Relaxed structures from a DFT study of a neutral In atom on Ge's site in clean Ge(001)-2×1

They can include metastable forms and reference structures, such as a clean host or a free molecule. Learned potentials proposed many of the starting structures, and made any amorphous part.

A slab (Ge111H16In), relaxed in r2SCAN+rVV10 with the first 32 atoms held:
128
Lattice="11.3144 0 0 0 11.3144 0 0 0 32.5" pbc="T T F"
H 3.415 0.586 6
H 9.072 0.586 6
H 5.071 2.242 6
H 10.728 2.242 6
H 0.586 3.415 6
H 6.244 3.415 6
H 2.242 5.071 6
H 7.899 5.071 6
H 3.415 6.244 6
H 9.072 6.244 6
H 5.071 7.899 6
H 10.728 7.899 6
H 0.586 9.072 6
H 6.244 9.072 6
H 2.242 10.728 6
H 7.899 10.728 6
Ge 4.243 1.414 7
Ge 9.9 1.414 7
Ge 1.414 4.243 7
Ge 7.072 4.243 7
Ge 4.243 7.072 7
Ge 9.9 7.072 7
Ge 1.414 9.9 7
Ge 7.072 9.9 7
Ge 0 0 8.414
Ge 5.657 0 8.414
Ge 2.829 2.829 8.414
Ge 8.486 2.829 8.414
Ge 0 5.657 8.414
Ge 5.657 5.657 8.414
Ge 2.829 8.486 8.414
Ge 8.486 8.486 8.414
Ge 1.414 1.414 9.817
Ge 7.072 1.415 9.825
Ge 4.243 4.243 9.825
Ge 9.901 4.243 9.817
Ge 1.414 7.072 9.825
Ge 7.071 7.071 9.817
Ge 4.243 9.9 9.817
Ge 9.9 9.9 9.825
Ge 2.829 0 11.227
Ge 8.486 0 11.241
Ge 0.001 2.828 11.226
Ge 5.658 2.829 11.242
Ge 2.829 5.657 11.241
Ge 8.486 5.657 11.226
Ge -0.001 8.486 11.242
Ge 5.656 8.486 11.226
Ge 4.237 1.408 12.646
Ge 9.906 1.421 12.644
Ge 1.409 4.236 12.645
Ge 7.08 4.248 12.645
Ge 4.248 7.078 12.645
Ge 9.891 7.066 12.645
Ge 1.42 9.907 12.646
Ge 7.065 9.894 12.644
Ge 0.01 0.012 14.063
Ge 2.824 2.823 14.064
Ge 8.494 2.833 14.064
Ge 11.3 5.644 14.059
Ge 5.671 5.671 14.06
Ge 2.833 8.492 14.064
Ge 8.477 8.481 14.064
Ge 5.647 11.302 14.063
Ge 7.071 1.408 15.448
Ge 4.253 4.247 15.443
Ge 1.404 7.068 15.443
Ge 9.9 9.907 15.448
Ge 1.416 1.419 15.5
Ge 9.898 4.239 15.502
Ge 7.073 7.076 15.502
Ge 4.241 9.896 15.5
Ge 2.828 5.657 16.844
Ge 2.829 0 16.93
Ge 8.486 0 16.866
Ge 0.001 2.828 16.94
Ge 5.668 2.832 16.854
Ge 8.486 5.657 16.933
Ge 5.656 8.486 16.939
Ge 11.304 8.483 16.854
Ge 4.276 1.445 18.293
Ge 9.872 1.389 18.316
Ge 7.052 4.216 18.311
Ge 1.452 4.273 18.299
Ge 4.205 7.042 18.299
Ge 9.92 7.099 18.311
Ge 1.381 9.87 18.293
Ge 7.1 9.925 18.316
Ge 5.719 0.076 19.731
Ge 2.861 2.849 19.724
Ge 5.588 5.593 19.724
Ge 0.068 5.721 19.725
Ge 2.796 8.466 19.724
Ge 11.252 11.239 19.731
Ge 8.49 2.835 19.756
Ge 8.482 8.48 19.756
Ge 1.405 1.382 20.997
Ge 9.967 4.285 21.039
Ge 7.003 7.031 21.038
Ge 4.252 9.933 20.998
Ge 7.103 1.453 21.26
Ge 4.223 4.217 21.262
Ge 1.434 7.098 21.261
Ge 9.87 9.862 21.26
Ge 2.827 0 22.417
Ge 0.024 2.801 22.398
Ge 5.632 8.514 22.398
Ge 8.486 0 22.701
Ge 5.636 2.804 22.743
Ge 2.829 5.657 22.711
In 8.484 5.658 22.715
Ge 0.022 8.51 22.744
Ge 4.284 1.201 24.021
Ge 10.027 1.452 23.968
Ge 1.264 4.241 24.012
Ge 4.394 7.073 24.012
Ge 6.947 9.861 23.967
Ge 1.375 10.113 24.022
Ge 6.845 4.234 24.348
Ge 10.128 7.078 24.347
Ge 2.136 2.096 24.785
Ge 3.523 9.218 24.786
Ge 9.05 3.534 24.87
Ge 7.922 7.778 24.87
Ge 0.386 0.486 25.619
Ge 5.273 10.828 25.618
Ge 10.909 5.111 25.721
Ge 6.063 6.202 25.722

A slab (Ge111H16In), relaxed in r2SCAN+rVV10 with the first 32 atoms held:
128
Lattice="11.3144 0 0 0 11.3144 0 0 0 32.5" pbc="T T F"
H 3.415 0.586 6
H 9.072 0.586 6
H 5.071 2.242 6
H 10.728 2.242 6
H 0.586 3.415 6
H 6.244 3.415 6
H 2.242 5.071 6
H 7.899 5.071 6
H 3.415 6.244 6
H 9.072 6.244 6
H 5.071 7.899 6
H 10.728 7.899 6
H 0.586 9.072 6
H 6.244 9.072 6
H 2.242 10.728 6
H 7.899 10.728 6
Ge 4.243 1.414 7
Ge 9.9 1.414 7
Ge 1.414 4.243 7
Ge 7.072 4.243 7
Ge 4.243 7.072 7
Ge 9.9 7.072 7
Ge 1.414 9.9 7
Ge 7.072 9.9 7
Ge 0 0 8.414
Ge 5.657 0 8.414
Ge 2.829 2.829 8.414
Ge 8.486 2.829 8.414
Ge 0 5.657 8.414
Ge 5.657 5.657 8.414
Ge 2.829 8.486 8.414
Ge 8.486 8.486 8.414
Ge 1.414 1.414 9.819
Ge 7.071 1.415 9.825
Ge 4.243 4.243 9.818
Ge 9.9 4.243 9.82
Ge 1.415 7.071 9.825
Ge 7.072 7.072 9.819
Ge 4.243 9.9 9.82
Ge 9.9 9.9 9.822
Ge 2.828 0 11.231
Ge 8.487 -0.001 11.239
Ge 0 2.828 11.231
Ge 5.654 2.833 11.236
Ge 2.833 5.654 11.236
Ge 8.486 5.658 11.231
Ge -0.001 8.487 11.239
Ge 5.658 8.486 11.231
Ge 4.237 1.416 12.643
Ge 9.904 1.417 12.647
Ge 1.416 4.237 12.643
Ge 7.07 4.25 12.644
Ge 4.25 7.07 12.644
Ge 9.898 7.069 12.647
Ge 1.417 9.904 12.647
Ge 7.069 9.898 12.647
Ge 0.003 0.003 14.068
Ge 5.654 0.006 14.056
Ge 2.818 2.818 14.071
Ge 8.486 2.837 14.056
Ge 0.006 5.654 14.056
Ge 5.663 5.663 14.072
Ge 2.838 8.486 14.056
Ge 8.478 8.478 14.067
Ge 1.408 1.407 15.505
Ge 7.071 1.422 15.459
Ge 4.239 4.239 15.462
Ge 9.905 4.245 15.468
Ge 1.421 7.071 15.46
Ge 7.073 7.073 15.504
Ge 4.246 9.904 15.468
Ge 9.897 9.897 15.464
Ge 8.482 0.003 16.875
Ge 5.655 2.829 16.88
Ge 11.29 2.832 16.912
Ge 2.829 5.655 16.88
Ge 8.511 5.653 16.91
Ge 0.003 8.482 16.875
Ge 5.653 8.51 16.91
Ge 2.832 11.29 16.913
Ge 4.245 1.416 18.292
Ge 9.871 1.394 18.321
Ge 1.416 4.244 18.293
Ge 7.071 4.24 18.289
Ge 4.24 7.071 18.289
Ge 9.928 7.091 18.32
Ge 1.394 9.871 18.321
Ge 7.091 9.928 18.32
Ge 5.665 0.024 19.747
Ge 2.84 2.84 19.687
Ge 8.418 2.778 19.746
Ge 0.023 5.664 19.747
Ge 5.694 5.694 19.681
Ge 2.779 8.417 19.746
Ge 11.287 11.287 19.747
Ge 8.556 8.555 19.75
Ge 1.424 1.427 21.028
Ge 7.109 7.112 21.03
Ge 9.871 4.218 21.054
Ge 4.216 9.874 21.054
Ge 7.048 1.388 21.275
In 4.275 4.274 21.284
Ge 1.389 7.046 21.275
Ge 9.925 9.925 21.261
Ge 2.835 0.017 22.448
Ge 0.015 2.839 22.448
Ge 8.47 5.651 22.454
Ge 5.648 8.473 22.453
Ge 11.31 8.489 22.734
Ge 8.491 11.31 22.734
Ge 5.716 2.768 22.84
Ge 2.77 5.715 22.841
Ge 9.875 1.581 24.05
Ge 9.741 7.087 24.048
Ge 7.091 9.737 24.049
Ge 1.583 9.872 24.05
Ge 4.11 1.408 24.092
Ge 1.413 4.108 24.094
Ge 7.256 4.197 24.102
Ge 4.201 7.254 24.101
Ge 0.709 0.705 24.836
Ge 10.578 4.941 24.898
Ge 6.36 6.356 24.863
Ge 4.945 10.573 24.897
Ge 2.387 2.383 25.682
Ge 8.933 3.247 25.72
Ge 8.051 8.047 25.664
Ge 3.249 8.929 25.719

A slab (Ge111H16In), relaxed in r2SCAN+rVV10 with the first 32 atoms held:
128
Lattice="11.3144 0 0 0 11.3144 0 0 0 32.5" pbc="T T F"
H 3.415 0.586 6
H 9.072 0.586 6
H 5.071 2.242 6
H 10.728 2.242 6
H 0.586 3.415 6
H 6.244 3.415 6
H 2.242 5.071 6
H 7.899 5.071 6
H 3.415 6.244 6
H 9.072 6.244 6
H 5.071 7.899 6
H 10.728 7.899 6
H 0.586 9.072 6
H 6.244 9.072 6
H 2.242 10.728 6
H 7.899 10.728 6
Ge 4.243 1.414 7
Ge 9.9 1.414 7
Ge 1.414 4.243 7
Ge 7.072 4.243 7
Ge 4.243 7.072 7
Ge 9.9 7.072 7
Ge 1.414 9.9 7
Ge 7.072 9.9 7
Ge 0 0 8.414
Ge 5.657 0 8.414
Ge 2.829 2.829 8.414
Ge 8.486 2.829 8.414
Ge 0 5.657 8.414
Ge 5.657 5.657 8.414
Ge 2.829 8.486 8.414
Ge 8.486 8.486 8.414
Ge 1.414 1.414 9.819
Ge 7.071 1.415 9.825
Ge 4.243 4.243 9.818
Ge 9.9 4.243 9.82
Ge 1.415 7.071 9.825
Ge 7.072 7.072 9.819
Ge 4.243 9.9 9.82
Ge 9.9 9.9 9.823
Ge 2.828 0 11.231
Ge 8.486 -0.001 11.239
Ge 0 2.828 11.231
Ge 5.654 2.832 11.236
Ge 2.832 5.653 11.236
Ge 8.486 5.658 11.231
Ge -0.001 8.486 11.239
Ge 5.658 8.486 11.231
Ge 4.236 1.416 12.644
Ge 9.903 1.417 12.647
Ge 1.416 4.236 12.644
Ge 7.07 4.249 12.644
Ge 4.249 7.07 12.643
Ge 9.897 7.069 12.648
Ge 1.417 9.903 12.647
Ge 7.069 9.897 12.647
Ge 0.008 0.008 14.067
Ge 5.649 0 14.056
Ge 2.823 2.823 14.071
Ge 8.48 2.832 14.056
Ge 0 5.648 14.056
Ge 5.668 5.668 14.071
Ge 2.832 8.48 14.056
Ge 8.483 8.483 14.068
Ge 1.413 1.413 15.504
Ge 7.064 1.415 15.46
Ge 4.246 4.247 15.462
Ge 9.896 4.24 15.468
Ge 1.415 7.065 15.46
Ge 7.079 7.078 15.505
Ge 4.241 9.896 15.468
Ge 9.903 9.904 15.464
Ge 8.483 0.004 16.875
Ge 5.656 2.831 16.88
Ge 11.29 2.832 16.91
Ge 2.831 5.657 16.88
Ge 8.511 5.654 16.913
Ge 0.003 8.483 16.875
Ge 5.654 8.51 16.913
Ge 2.832 11.289 16.91
Ge 4.246 1.415 18.289
Ge 9.872 1.394 18.321
Ge 1.415 4.246 18.289
Ge 7.07 4.24 18.292
Ge 4.241 7.07 18.293
Ge 9.929 7.092 18.321
Ge 1.395 9.872 18.32
Ge 7.092 9.929 18.321
Ge 5.707 0.067 19.746
Ge 2.791 2.792 19.681
Ge 8.461 2.821 19.746
Ge 5.646 5.645 19.687
Ge 0.068 5.707 19.746
Ge 2.82 8.462 19.747
Ge 8.513 8.513 19.748
Ge 11.245 11.244 19.75
Ge 1.373 1.377 21.03
Ge 7.057 7.062 21.029
Ge 9.925 4.27 21.053
Ge 4.265 9.93 21.054
Ge 7.098 1.437 21.275
In 4.212 4.209 21.285
Ge 1.439 7.096 21.275
Ge 9.876 9.874 21.261
Ge 8.467 5.65 22.448
Ge 5.644 8.472 22.447
Ge 2.833 0.016 22.454
Ge 0.01 2.838 22.452
Ge 11.311 8.489 22.734
Ge 8.491 11.307 22.734
Ge 5.717 2.767 22.841
Ge 2.77 5.714 22.84
Ge 10.062 1.393 24.049
Ge 6.905 9.921 24.048
Ge 1.399 10.059 24.049
Ge 4.291 1.227 24.104
Ge 1.233 4.281 24.099
Ge 7.078 4.373 24.093
Ge 9.931 6.899 24.051
Ge 4.376 7.072 24.093
Ge 7.781 7.772 24.833
Ge 2.131 2.121 24.862
Ge 9.226 3.538 24.899
Ge 3.544 9.221 24.899
Ge 0.439 0.434 25.664
Ge 10.873 5.233 25.72
Ge 6.101 6.097 25.681
Ge 5.241 10.864 25.721

A slab (Ge111H16In), relaxed in r2SCAN+rVV10 with the first 32 atoms held:
128
Lattice="11.3144 0 0 0 11.3144 0 0 0 32.5" pbc="T T F"
H 3.415 0.586 6
H 9.072 0.586 6
H 5.071 2.242 6
H 10.728 2.242 6
H 0.586 3.415 6
H 6.244 3.415 6
H 2.242 5.071 6
H 7.899 5.071 6
H 3.415 6.244 6
H 9.072 6.244 6
H 5.071 7.899 6
H 10.728 7.899 6
H 0.586 9.072 6
H 6.244 9.072 6
H 2.242 10.728 6
H 7.899 10.728 6
Ge 4.243 1.414 7
Ge 9.9 1.414 7
Ge 1.414 4.243 7
Ge 7.072 4.243 7
Ge 4.243 7.072 7
Ge 9.9 7.072 7
Ge 1.414 9.9 7
Ge 7.072 9.9 7
Ge 0 0 8.414
Ge 5.657 0 8.414
Ge 2.829 2.829 8.414
Ge 8.486 2.829 8.414
Ge 0 5.657 8.414
Ge 5.657 5.657 8.414
Ge 2.829 8.486 8.414
Ge 8.486 8.486 8.414
Ge 1.414 1.414 9.816
Ge 7.071 1.414 9.826
Ge 4.242 4.242 9.825
Ge 9.9 4.243 9.818
Ge 1.414 7.071 9.826
Ge 7.072 7.072 9.813
Ge 4.243 9.9 9.818
Ge 9.901 9.901 9.825
Ge 2.828 0 11.226
Ge 8.487 0.001 11.243
Ge 0 2.828 11.226
Ge 5.656 2.828 11.243
Ge 2.828 5.656 11.243
Ge 8.484 5.661 11.224
Ge 0.001 8.487 11.243
Ge 5.661 8.484 11.224
Ge 4.235 1.406 12.647
Ge 9.907 1.422 12.647
Ge 1.406 4.235 12.647
Ge 7.075 4.255 12.643
Ge 4.255 7.075 12.642
Ge 9.892 7.067 12.645
Ge 1.422 9.907 12.647
Ge 7.067 9.892 12.645
Ge 0.006 0.006 14.066
Ge 2.816 2.816 14.065
Ge 8.497 2.851 14.056
Ge 5.661 5.661 14.07
Ge 11.303 5.65 14.06
Ge 2.851 8.497 14.056
Ge 8.475 8.475 14.067
Ge 5.65 11.303 14.06
Ge 7.071 1.427 15.428
Ge 1.427 7.071 15.428
Ge 1.411 1.41 15.504
Ge 4.235 4.235 15.457
Ge 9.896 4.253 15.505
Ge 7.069 7.069 15.505
Ge 4.253 9.896 15.505
Ge 9.898 9.898 15.454
Ge 8.474 0.018 16.84
Ge 0.018 8.475 16.84
Ge 5.659 2.819 16.858
Ge 11.31 2.833 16.931
Ge 2.819 5.659 16.857
Ge 8.479 5.662 16.949
Ge 5.662 8.478 16.949
Ge 2.834 11.31 16.931
Ge 4.271 1.431 18.313
Ge 9.863 1.395 18.299
Ge 7.02 4.219 18.314
Ge 1.432 4.27 18.314
Ge 4.219 7.02 18.314
Ge 9.939 7.115 18.296
Ge 1.395 9.863 18.298
Ge 7.115 9.939 18.296
Ge 5.676 0.004 19.743
Ge 8.41 2.77 19.733
Ge 2.873 2.872 19.735
Ge 0.003 5.676 19.742
Ge 2.77 8.41 19.732
Ge 8.613 8.614 19.699
Ge 11.306 11.306 19.704
Ge 5.603 5.603 19.763
Ge 1.423 1.424 21
Ge 9.872 4.198 21.04
Ge 4.196 9.874 21.039
In 7.14 7.142 21.144
Ge 9.957 9.958 21.227
Ge 7.039 1.388 21.259
Ge 4.239 4.237 21.251
Ge 1.389 7.038 21.257
Ge 2.801 0.014 22.412
Ge 0.014 2.802 22.412
Ge 8.6 5.533 22.63
Ge 5.53 8.601 22.629
Ge 8.504 0.007 22.699
Ge 5.65 2.821 22.723
Ge 2.823 5.649 22.72
Ge 0.007 8.504 22.697
Ge 4.087 1.391 23.988
Ge 9.86 1.587 24.03
Ge 1.394 4.085 23.988
Ge 1.587 9.858 24.03
Ge 7.203 4.141 24.145
Ge 4.143 7.2 24.144
Ge 9.798 7.157 24.13
Ge 7.157 9.796 24.131
Ge 0.699 0.697 24.762
Ge 6.331 6.328 24.827
Ge 10.602 5.011 24.893
Ge 5.008 10.595 24.891
Ge 2.378 2.376 25.593
Ge 8.939 3.213 25.749
Ge 8.016 8.015 25.678
Ge 3.21 8.932 25.749

A slab (Ge111H16In), relaxed in r2SCAN+rVV10 with the first 32 atoms held:
128
Lattice="11.3144 0 0 0 11.3144 0 0 0 32.5" pbc="T T F"
H 3.415 0.586 6
H 9.072 0.586 6
H 5.071 2.242 6
H 10.728 2.242 6
H 0.586 3.415 6
H 6.244 3.415 6
H 2.242 5.071 6
H 7.899 5.071 6
H 3.415 6.244 6
H 9.072 6.244 6
H 5.071 7.899 6
H 10.728 7.899 6
H 0.586 9.072 6
H 6.244 9.072 6
H 2.242 10.728 6
H 7.899 10.728 6
Ge 4.243 1.414 7
Ge 9.9 1.414 7
Ge 1.414 4.243 7
Ge 7.072 4.243 7
Ge 4.243 7.072 7
Ge 9.9 7.072 7
Ge 1.414 9.9 7
Ge 7.072 9.9 7
Ge 0 0 8.414
Ge 5.657 0 8.414
Ge 2.829 2.829 8.414
Ge 8.486 2.829 8.414
Ge 0 5.657 8.414
Ge 5.657 5.657 8.414
Ge 2.829 8.486 8.414
Ge 8.486 8.486 8.414
Ge 1.414 1.414 9.816
Ge 7.072 1.414 9.826
Ge 4.242 4.242 9.825
Ge 9.9 4.243 9.818
Ge 1.414 7.072 9.826
Ge 7.071 7.071 9.813
Ge 4.243 9.9 9.818
Ge 9.901 9.901 9.825
Ge 2.828 0.001 11.226
Ge 8.487 0 11.243
Ge 0.001 2.828 11.226
Ge 5.656 2.828 11.243
Ge 2.828 5.656 11.243
Ge 8.482 5.659 11.224
Ge 0.001 8.487 11.243
Ge 5.659 8.482 11.224
Ge 4.236 1.407 12.647
Ge 9.908 1.422 12.647
Ge 1.407 4.236 12.647
Ge 7.076 4.251 12.645
Ge 4.251 7.076 12.645
Ge 9.888 7.068 12.643
Ge 1.422 9.908 12.647
Ge 7.068 9.888 12.642
Ge 0.012 0.013 14.065
Ge 2.823 2.823 14.066
Ge 8.493 2.84 14.06
Ge 11.292 5.646 14.056
Ge 5.668 5.668 14.067
Ge 2.84 8.493 14.06
Ge 8.482 8.482 14.07
Ge 5.646 11.292 14.056
Ge 7.072 1.402 15.428
Ge 1.402 7.072 15.428
Ge 1.418 1.418 15.504
Ge 4.245 4.245 15.454
Ge 9.89 4.247 15.505
Ge 7.075 7.074 15.505
Ge 4.248 9.89 15.505
Ge 9.908 9.908 15.457
Ge 5.668 2.811 16.84
Ge 2.811 5.669 16.84
Ge 8.484 0.01 16.857
Ge 11.31 2.833 16.931
Ge 8.481 5.664 16.949
Ge 0.01 8.484 16.857
Ge 5.665 8.481 16.949
Ge 2.834 11.31 16.931
Ge 4.28 1.434 18.299
Ge 9.873 1.397 18.314
Ge 7.028 4.204 18.296
Ge 1.434 4.28 18.299
Ge 4.205 7.028 18.296
Ge 9.925 7.123 18.314
Ge 1.397 9.873 18.313
Ge 7.123 9.925 18.314
Ge 5.733 0.059 19.732
Ge 2.837 2.837 19.705
Ge 8.467 2.825 19.743
Ge 5.53 5.529 19.699
Ge 0.058 5.733 19.732
Ge 2.825 8.467 19.742
Ge 11.271 11.27 19.735
Ge 8.54 8.54 19.762
Ge 1.405 1.406 21
Ge 9.945 4.271 21.04
Ge 4.269 9.947 21.039
In 7.001 7.003 21.142
Ge 4.186 4.185 21.228
Ge 7.105 1.44 21.258
Ge 1.441 7.104 21.258
Ge 9.905 9.905 21.251
Ge 2.814 0.028 22.413
Ge 0.026 2.816 22.412
Ge 8.61 5.545 22.63
Ge 5.541 8.612 22.628
Ge 8.494 0.006 22.722
Ge 5.64 2.821 22.699
Ge 2.822 5.638 22.698
Ge 0.007 8.493 22.721
Ge 4.286 1.24 24.031
Ge 10.057 1.436 23.988
Ge 1.244 4.281 24.029
Ge 1.436 10.056 23.988
Ge 6.988 4.346 24.131
Ge 10.004 6.94 24.146
Ge 4.347 6.986 24.129
Ge 6.943 9.998 24.143
Ge 2.132 2.128 24.762
Ge 7.816 7.811 24.827
Ge 9.136 3.545 24.893
Ge 3.544 9.132 24.892
Ge 0.452 0.451 25.593
Ge 10.935 5.206 25.75
Ge 6.128 6.127 25.678
Ge 5.209 10.928 25.749

A slab (Ge111H16In), relaxed in r2SCAN+rVV10 with the first 32 atoms held:
128
Lattice="11.3144 0 0 0 11.3144 0 0 0 32.5" pbc="T T F"
H 3.415 0.586 6
H 9.072 0.586 6
H 5.071 2.242 6
H 10.728 2.242 6
H 0.586 3.415 6
H 6.244 3.415 6
H 2.242 5.071 6
H 7.899 5.071 6
H 3.415 6.244 6
H 9.072 6.244 6
H 5.071 7.899 6
H 10.728 7.899 6
H 0.586 9.072 6
H 6.244 9.072 6
H 2.242 10.728 6
H 7.899 10.728 6
Ge 4.243 1.414 7
Ge 9.9 1.414 7
Ge 1.414 4.243 7
Ge 7.072 4.243 7
Ge 4.243 7.072 7
Ge 9.9 7.072 7
Ge 1.414 9.9 7
Ge 7.072 9.9 7
Ge 0 0 8.414
Ge 5.657 0 8.414
Ge 2.829 2.829 8.414
Ge 8.486 2.829 8.414
Ge 0 5.657 8.414
Ge 5.657 5.657 8.414
Ge 2.829 8.486 8.414
Ge 8.486 8.486 8.414
Ge 1.413 1.414 9.819
Ge 7.07 1.419 9.823
Ge 4.248 4.241 9.823
Ge 9.895 4.245 9.816
Ge 1.416 7.072 9.825
Ge 7.074 7.067 9.816
Ge 4.242 9.899 9.819
Ge 9.901 9.902 9.825
Ge 8.487 0.01 11.236
Ge 5.656 2.828 11.249
Ge 11.305 2.828 11.224
Ge 2.838 5.658 11.237
Ge 8.487 5.658 11.236
Ge 0.001 8.487 11.245
Ge 5.657 8.476 11.224
Ge 2.827 11.313 11.233
Ge 1.408 4.239 12.62
Ge 7.066 9.896 12.62
Ge 4.234 1.406 12.654
Ge 9.901 1.425 12.656
Ge 7.076 4.248 12.656
Ge 4.254 7.072 12.655
Ge 9.899 7.069 12.653
Ge 1.419 9.905 12.656
Ge 2.794 2.822 14.05
Ge 8.472 8.498 14.049
Ge 0.002 0.008 14.077
Ge 8.493 2.843 14.085
Ge 0.017 5.649 14.053
Ge 5.666 5.659 14.086
Ge 2.843 8.493 14.076
Ge 5.656 11.286 14.052
Ge 7.053 1.399 15.441
Ge 4.216 4.22 15.44
Ge 1.408 1.414 15.511
Ge 9.921 4.269 15.489
Ge 1.422 7.073 15.466
Ge 7.092 7.089 15.487
Ge 4.248 9.899 15.511
Ge 9.892 9.9 15.464
Ge 5.602 2.778 16.824
Ge 8.478 0.006 16.877
Ge 11.305 2.834 16.946
Ge 2.835 5.65 16.88
Ge 8.544 5.718 16.897
Ge 0.017 8.503 16.882
Ge 5.663 8.476 16.945
Ge 2.818 11.304 16.95
Ge 4.252 1.424 18.307
Ge 9.882 1.379 18.332
In 7.048 4.228 18.342
Ge 1.435 4.267 18.325
Ge 4.212 7.053 18.337
Ge 9.946 7.117 18.308
Ge 1.393 9.88 18.327
Ge 7.093 9.924 18.324
Ge 5.674 0.02 19.747
Ge 2.893 2.891 19.745
Ge 0.005 5.666 19.75
Ge 8.541 8.54 19.746
Ge 8.478 2.689 19.843
Ge 2.759 8.428 19.759
Ge 11.302 11.291 19.763
Ge 5.571 5.708 19.861
Ge 1.436 1.455 21.054
Ge 9.892 4.194 21.083
Ge 7.082 7.14 21.095
Ge 4.218 9.877 21.052
Ge 7.061 1.346 21.308
Ge 4.229 4.276 21.309
Ge 1.383 7.031 21.275
Ge 9.917 9.916 21.274
Ge 2.822 0.006 22.445
Ge 0.034 2.841 22.507
Ge 8.478 5.654 22.454
Ge 5.654 8.534 22.513
Ge 5.652 2.815 22.729
Ge 11.308 8.475 22.735
Ge 2.798 5.646 22.778
Ge 8.489 11.281 22.778
Ge 4.1 1.412 24.048
Ge 7.215 4.206 24.048
Ge 1.569 9.87 24.04
Ge 9.873 1.563 24.071
Ge 1.461 4.081 24.139
Ge 9.752 7.071 24.063
Ge 4.203 7.227 24.068
Ge 7.134 9.736 24.148
Ge 0.7 0.691 24.857
Ge 10.613 4.934 24.879
Ge 6.343 6.34 24.851
Ge 4.983 10.598 24.875
Ge 2.422 2.345 25.704
Ge 8.903 3.257 25.677
Ge 8.057 7.986 25.703
Ge 3.252 8.926 25.681

A slab (Ge111H16In), relaxed in r2SCAN+rVV10 with the first 32 atoms held:
128
Lattice="11.3144 0 0 0 11.3144 0 0 0 32.5" pbc="T T F"
H 3.415 0.586 6
H 9.072 0.586 6
H 5.071 2.242 6
H 10.728 2.242 6
H 0.586 3.415 6
H 6.244 3.415 6
H 2.242 5.071 6
H 7.899 5.071 6
H 3.415 6.244 6
H 9.072 6.244 6
H 5.071 7.899 6
H 10.728 7.899 6
H 0.586 9.072 6
H 6.244 9.072 6
H 2.242 10.728 6
H 7.899 10.728 6
Ge 4.243 1.414 7
Ge 9.9 1.414 7
Ge 1.414 4.243 7
Ge 7.072 4.243 7
Ge 4.243 7.072 7
Ge 9.9 7.072 7
Ge 1.414 9.9 7
Ge 7.072 9.9 7
Ge 0 0 8.414
Ge 5.657 0 8.414
Ge 2.829 2.829 8.414
Ge 8.486 2.829 8.414
Ge 0 5.657 8.414
Ge 5.657 5.657 8.414
Ge 2.829 8.486 8.414
Ge 8.486 8.486 8.414
Ge 1.413 1.413 9.819
Ge 7.07 1.419 9.823
Ge 4.248 4.241 9.823
Ge 9.895 4.245 9.816
Ge 1.416 7.073 9.825
Ge 7.073 7.066 9.816
Ge 4.242 9.899 9.819
Ge 9.901 9.902 9.825
Ge 8.487 0.009 11.237
Ge 5.656 2.828 11.249
Ge 11.305 2.828 11.224
Ge 2.838 5.658 11.236
Ge 8.486 5.658 11.237
Ge 0.001 8.487 11.245
Ge 5.656 8.476 11.223
Ge 2.827 11.313 11.233
Ge 1.41 4.238 12.62
Ge 7.067 9.893 12.62
Ge 4.234 1.406 12.654
Ge 9.9 1.425 12.655
Ge 7.077 4.247 12.656
Ge 4.253 7.072 12.656
Ge 9.898 7.071 12.653
Ge 1.419 9.905 12.656
Ge 0.012 5.643 14.049
Ge 5.65 11.279 14.05
Ge 0.007 0.014 14.075
Ge 2.8 2.827 14.052
Ge 8.488 2.837 14.086
Ge 5.671 5.664 14.085
Ge 2.837 8.488 14.077
Ge 8.477 8.503 14.053
Ge 7.047 1.388 15.439
Ge 4.227 4.225 15.441
Ge 1.413 1.42 15.511
Ge 9.918 4.263 15.487
Ge 1.413 7.064 15.464
Ge 7.097 7.093 15.489
Ge 4.242 9.893 15.511
Ge 9.9 9.909 15.466
Ge 5.605 2.773 16.823
Ge 8.478 0.008 16.88
Ge 11.305 2.834 16.945
Ge 2.834 5.65 16.877
Ge 8.547 5.715 16.897
Ge 0.016 8.503 16.882
Ge 5.662 8.476 16.946
Ge 2.818 11.304 16.95
Ge 4.252 1.423 18.307
Ge 9.881 1.384 18.337
In 7.056 4.219 18.341
Ge 1.438 4.265 18.324
Ge 4.207 7.054 18.333
Ge 9.945 7.117 18.308
Ge 1.394 9.878 18.327
Ge 7.095 9.921 18.325
Ge 5.719 0.064 19.745
Ge 2.848 2.845 19.747
Ge 0.054 5.712 19.746
Ge 8.495 8.491 19.749
Ge 5.517 5.649 19.843
Ge 2.804 8.474 19.763
Ge 11.256 11.245 19.759
Ge 8.535 2.743 19.86
Ge 1.389 1.392 21.052
Ge 9.966 4.255 21.095
Ge 7.02 7.066 21.081
Ge 4.28 9.924 21.054
Ge 7.105 1.399 21.309
Ge 4.174 4.23 21.308
Ge 1.43 7.087 21.274
Ge 9.861 9.868 21.275
Ge 2.83 11.311 22.446
Ge 0.045 2.827 22.513
Ge 8.479 5.651 22.454
Ge 5.665 8.52 22.506
Ge 5.645 2.822 22.729
Ge 11.305 8.478 22.735
Ge 2.796 5.658 22.778
Ge 8.476 11.282 22.777
Ge 7.037 4.384 24.048
Ge 1.386 10.052 24.04
Ge 4.244 1.268 24.05
Ge 10.059 1.37 24.069
Ge 1.254 4.299 24.147
Ge 9.903 6.919 24.063
Ge 4.393 7.04 24.071
Ge 6.913 9.941 24.136
Ge 9.173 3.511 24.849
Ge 2.118 2.149 24.879
Ge 7.768 7.78 24.881
Ge 3.523 9.182 24.855
Ge 0.442 0.42 25.684
Ge 10.818 5.223 25.701
Ge 6.087 6.071 25.676
Ge 5.177 10.903 25.702
